Relaxed crystal structures

Cs2Tb6N2Te7 (C2/m), relaxed in r2SCAN+rVV10:
{"group": "C2/m", "cell": {"a": 23.922, "b": 4.199, "c": 11.375, "beta": 103.63}, "sites": [["Cs", "4i", 0.0658, 0, 0.6979], ["Tb", "4i", 0.1649, 0, 0.3902], ["Tb", "4i", 0.2155, 0, 0.1298], ["Tb", "4i", 0.4094, 0, 0.863], ["N", "4i", 0.1373, 0, 0.1945], ["Te", "2a", 0, 0, 0], ["Te", "4i", 0.2402, 0, 0.6621], ["Te", "4i", 0.3362, 0, 0.0585], ["Te", "4i", 0.4245, 0, 0.5944]]}
